Relaxed structures from a DFT study of Ni(CH2CHCH) adsorbed on Si-terminated NiSi2(111)

They can include metastable forms and reference structures, such as a clean host or a free molecule. Learned potentials proposed many of the starting structures, and made any amorphous part.

A slab (C3H4Ni37Si72), relaxed in rev-vdW-DF2 with the first 54 atoms held:
116
Lattice="11.5344 0 0 -5.7672 9.9891 0 0 0 27.5" pbc="T T F"
Si 0 2.22 6
Si 3.845 2.22 6
Si 7.69 2.22 6
Si -1.922 5.55 6
Si 1.922 5.55 6
Si 5.767 5.55 6
Si -3.845 8.879 6
Si 0 8.879 6
Si 3.845 8.879 6
Ni 1.922 1.11 6.785
Ni 5.767 1.11 6.785
Ni 9.612 1.11 6.785
Ni 0 4.44 6.785
Ni 3.845 4.44 6.785
Ni 7.69 4.44 6.785
Ni -1.922 7.769 6.785
Ni 1.922 7.769 6.785
Ni 5.767 7.769 6.785
Si 0 0 7.57
Si 3.845 0 7.57
Si 7.69 0 7.57
Si -1.922 3.33 7.57
Si 1.922 3.33 7.57
Si 5.767 3.33 7.57
Si -3.845 6.659 7.57
Si 0 6.659 7.57
Si 3.845 6.659 7.57
Si 1.922 1.11 9.139
Si 5.767 1.11 9.139
Si 9.612 1.11 9.139
Si 0 4.44 9.139
Si 3.845 4.44 9.139
Si 7.69 4.44 9.139
Si -1.922 7.769 9.139
Si 1.922 7.769 9.139
Si 5.767 7.769 9.139
Ni 0 0 9.924
Ni 3.845 0 9.924
Ni 7.69 0 9.924
Ni -1.922 3.33 9.924
Ni 1.922 3.33 9.924
Ni 5.767 3.33 9.924
Ni -3.845 6.659 9.924
Ni 0 6.659 9.924
Ni 3.845 6.659 9.924
Si 0 2.22 10.709
Si 3.845 2.22 10.709
Si 7.69 2.22 10.709
Si -1.922 5.55 10.709
Si 1.922 5.55 10.709
Si 5.767 5.55 10.709
Si -3.845 8.879 10.709
Si 0 8.879 10.709
Si 3.845 8.879 10.709
Si -1.886 3.302 12.271
Si 1.955 3.31 12.28
Si 5.796 3.304 12.278
Si 0.038 6.649 12.264
Si 3.868 6.643 12.276
Si -3.83 6.654 12.27
Si -5.734 9.976 12.281
Si -1.89 9.973 12.282
Si 1.971 9.961 12.277
Ni -1.887 5.541 13.003
Ni 0.032 2.209 13.068
Ni 3.878 2.199 13.065
Ni 7.735 2.183 13.057
Ni 1.939 5.534 13.071
Ni 5.786 5.534 13.051
Ni -3.814 8.861 13.063
Ni 0.047 8.859 13.057
Ni 3.901 8.853 13.095
Si 7.718 4.414 13.773
Si -1.884 7.758 13.843
Si 1.955 1.087 13.866
Si 5.804 1.084 13.855
Si 9.658 1.089 13.881
Si 0.023 4.418 13.882
Si 3.863 4.418 13.851
Si 5.826 7.736 13.91
Si 1.969 7.751 13.878
Si -1.921 5.508 15.289
Si 5.799 5.504 15.443
Si 0.066 8.837 15.443
Si 0.051 2.18 15.474
Si 3.907 2.182 15.452
Si 7.761 2.169 15.458
Si 1.947 5.513 15.456
Si -3.793 8.841 15.477
Si 3.94 8.838 15.48
Ni 7.714 4.385 16.02
Ni -1.871 7.753 16.117
Ni 1.983 1.082 16.166
Ni 5.828 1.062 16.159
Ni 9.689 1.065 16.189
Ni 0.022 4.382 16.189
Ni 3.867 4.407 16.158
Ni 2.015 7.745 16.199
Ni 5.856 7.707 16.244
Si 1.957 3.293 16.894
Si 5.819 3.308 16.887
Si 3.921 6.609 16.907
Si -5.697 9.948 16.941
Si -1.866 9.942 16.891
Si 1.985 9.972 16.899
Si 0.158 6.687 16.961
Si 9.569 3.269 17.068
Si 7.673 6.49 17.099
Ni -1.698 5.649 17.495
C -3.184 6.069 18.823
H 7.91 3.045 18.936
C 8.94 3.444 18.898
C -2.496 4.918 19.27
H -2.999 6.959 19.442
H 9.565 2.851 19.584
H -1.888 5.088 20.168

A slab (C3H4Ni37Si72), relaxed in rev-vdW-DF2 with the first 54 atoms held:
116
Lattice="11.5344 0 0 -5.7672 9.9891 0 0 0 27.5" pbc="T T F"
Si 0 2.22 6
Si 3.845 2.22 6
Si 7.69 2.22 6
Si -1.922 5.55 6
Si 1.922 5.55 6
Si 5.767 5.55 6
Si -3.845 8.879 6
Si 0 8.879 6
Si 3.845 8.879 6
Ni 1.922 1.11 6.785
Ni 5.767 1.11 6.785
Ni 9.612 1.11 6.785
Ni 0 4.44 6.785
Ni 3.845 4.44 6.785
Ni 7.69 4.44 6.785
Ni -1.922 7.769 6.785
Ni 1.922 7.769 6.785
Ni 5.767 7.769 6.785
Si 0 0 7.57
Si 3.845 0 7.57
Si 7.69 0 7.57
Si -1.922 3.33 7.57
Si 1.922 3.33 7.57
Si 5.767 3.33 7.57
Si -3.845 6.659 7.57
Si 0 6.659 7.57
Si 3.845 6.659 7.57
Si 1.922 1.11 9.139
Si 5.767 1.11 9.139
Si 9.612 1.11 9.139
Si 0 4.44 9.139
Si 3.845 4.44 9.139
Si 7.69 4.44 9.139
Si -1.922 7.769 9.139
Si 1.922 7.769 9.139
Si 5.767 7.769 9.139
Ni 0 0 9.924
Ni 3.845 0 9.924
Ni 7.69 0 9.924
Ni -1.922 3.33 9.924
Ni 1.922 3.33 9.924
Ni 5.767 3.33 9.924
Ni -3.845 6.659 9.924
Ni 0 6.659 9.924
Ni 3.845 6.659 9.924
Si 0 2.22 10.709
Si 3.845 2.22 10.709
Si 7.69 2.22 10.709
Si -1.922 5.55 10.709
Si 1.922 5.55 10.709
Si 5.767 5.55 10.709
Si -3.845 8.879 10.709
Si 0 8.879 10.709
Si 3.845 8.879 10.709
Si -1.887 3.315 12.277
Si 1.95 3.308 12.272
Si 5.798 3.303 12.269
Si -3.803 6.648 12.265
Si 0.036 6.644 12.277
Si 3.868 6.652 12.263
Si -5.733 9.979 12.275
Si -1.88 9.962 12.279
Si 1.958 9.978 12.285
Ni 5.798 5.538 13.006
Ni 0.032 2.205 13.068
Ni 3.88 2.193 13.052
Ni 7.72 2.217 13.076
Ni -1.891 5.54 13.071
Ni 1.964 5.531 13.06
Ni -3.804 8.855 13.065
Ni 0.049 8.857 13.09
Ni 3.886 8.858 13.069
Si 1.954 1.09 13.849
Si 0.038 4.423 13.848
Si 3.885 4.41 13.827
Si 7.725 4.43 13.842
Si 5.812 7.752 13.845
Si 5.808 1.094 13.869
Si 9.646 1.097 13.854
Si 1.976 7.74 13.888
Si -1.876 7.755 13.881
Si 5.816 5.526 15.301
Si 3.868 2.162 15.433
Si 1.989 5.501 15.444
Si -3.772 8.848 15.448
Si 3.904 8.861 15.449
Si 0.044 2.2 15.459
Si 7.727 2.21 15.484
Si -1.87 5.53 15.457
Si 0.081 8.839 15.474
Ni 0.059 4.418 16.148
Ni 3.936 4.392 16.117
Ni 7.716 4.454 16.125
Ni 5.836 7.733 16.148
Ni 1.958 1.071 16.157
Ni 5.809 1.058 16.17
Ni 9.649 1.086 16.154
Ni 2.005 7.724 16.211
Ni -1.839 7.751 16.202
Si -1.867 3.32 16.918
Si 1.997 3.306 16.917
Si 0.073 6.617 16.906
Si 3.906 6.638 16.881
Si -3.733 6.7 16.948
Si -5.727 9.971 16.889
Si -1.878 9.978 16.918
Si 1.976 9.961 16.93
Si 5.776 3.2 16.999
Ni 5.864 5.604 17.652
C 6.438 3.773 18.65
H 7.47 3.444 18.838
H 3.834 4.805 19.078
C 4.691 5.391 19.409
C 5.963 4.788 19.523
H 4.463 6.252 20.041
H 6.679 5.214 20.235

A slab (C3H4Ni37Si72), relaxed in rev-vdW-DF2 with the first 54 atoms held:
116
Lattice="11.5344 0 0 -5.7672 9.9891 0 0 0 27.5" pbc="T T F"
Si 0 2.22 6
Si 3.845 2.22 6
Si 7.69 2.22 6
Si -1.922 5.55 6
Si 1.922 5.55 6
Si 5.767 5.55 6
Si -3.845 8.879 6
Si 0 8.879 6
Si 3.845 8.879 6
Ni 1.922 1.11 6.785
Ni 5.767 1.11 6.785
Ni 9.612 1.11 6.785
Ni 0 4.44 6.785
Ni 3.845 4.44 6.785
Ni 7.69 4.44 6.785
Ni -1.922 7.769 6.785
Ni 1.922 7.769 6.785
Ni 5.767 7.769 6.785
Si 0 0 7.57
Si 3.845 0 7.57
Si 7.69 0 7.57
Si -1.922 3.33 7.57
Si 1.922 3.33 7.57
Si 5.767 3.33 7.57
Si -3.845 6.659 7.57
Si 0 6.659 7.57
Si 3.845 6.659 7.57
Si 1.922 1.11 9.139
Si 5.767 1.11 9.139
Si 9.612 1.11 9.139
Si 0 4.44 9.139
Si 3.845 4.44 9.139
Si 7.69 4.44 9.139
Si -1.922 7.769 9.139
Si 1.922 7.769 9.139
Si 5.767 7.769 9.139
Ni 0 0 9.924
Ni 3.845 0 9.924
Ni 7.69 0 9.924
Ni -1.922 3.33 9.924
Ni 1.922 3.33 9.924
Ni 5.767 3.33 9.924
Ni -3.845 6.659 9.924
Ni 0 6.659 9.924
Ni 3.845 6.659 9.924
Si 0 2.22 10.709
Si 3.845 2.22 10.709
Si 7.69 2.22 10.709
Si -1.922 5.55 10.709
Si 1.922 5.55 10.709
Si 5.767 5.55 10.709
Si -3.845 8.879 10.709
Si 0 8.879 10.709
Si 3.845 8.879 10.709
Si -1.896 3.32 12.268
Si 1.966 3.309 12.274
Si 5.791 3.313 12.282
Si -3.816 6.64 12.274
Si 0.033 6.643 12.272
Si 3.882 6.635 12.269
Si -1.897 9.949 12.278
Si -5.725 9.974 12.267
Si 1.948 9.973 12.268
Ni 0.038 2.21 13.039
Ni 3.891 8.853 13.022
Ni 3.878 2.166 13.064
Ni 7.715 2.206 13.06
Ni -1.888 5.535 13.058
Ni 1.96 5.535 13.067
Ni 5.801 5.546 13.091
Ni -3.831 8.845 13.096
Ni 0.037 8.856 13.079
Si 9.647 1.096 13.816
Si 0.032 4.425 13.835
Si 3.881 4.397 13.809
Si 1.951 1.078 13.869
Si 5.812 1.078 13.887
Si 7.729 4.424 13.855
Si -1.891 7.746 13.868
Si 1.964 7.748 13.851
Si 5.802 7.742 13.953
Si 3.899 8.865 15.302
Si 3.915 2.122 15.443
Si 0.075 2.24 15.394
Si 7.727 2.192 15.448
Si -1.858 5.528 15.433
Si 1.985 5.513 15.451
Si 5.81 5.515 15.485
Si -3.806 8.824 15.486
Si 0.083 8.841 15.475
Ni 9.67 1.128 16.096
Ni 3.895 4.32 16.07
Ni 0.062 4.432 16.149
Ni 1.981 1.061 16.192
Ni 5.847 1.053 16.221
Ni 7.743 4.42 16.158
Ni -1.863 7.738 16.177
Ni 2.031 7.755 16.151
Ni 5.819 7.708 16.333
Si 0.063 0.14 16.903
Si -1.861 3.324 16.867
Si 1.976 3.295 16.895
Si 5.817 3.285 16.906
Si 3.852 6.482 16.91
Si 0.086 6.645 16.913
Si -1.854 9.949 16.936
Si 7.735 0.002 17.026
Si -3.748 6.597 16.959
Ni 3.977 9.032 17.549
C 5.692 8.177 18.307
C 3.932 6.43 18.807
H -5.073 8.785 18.811
C 4.649 7.713 19.125
H 4.489 5.55 19.181
H 2.909 6.388 19.215
H 4.61 8.069 20.164
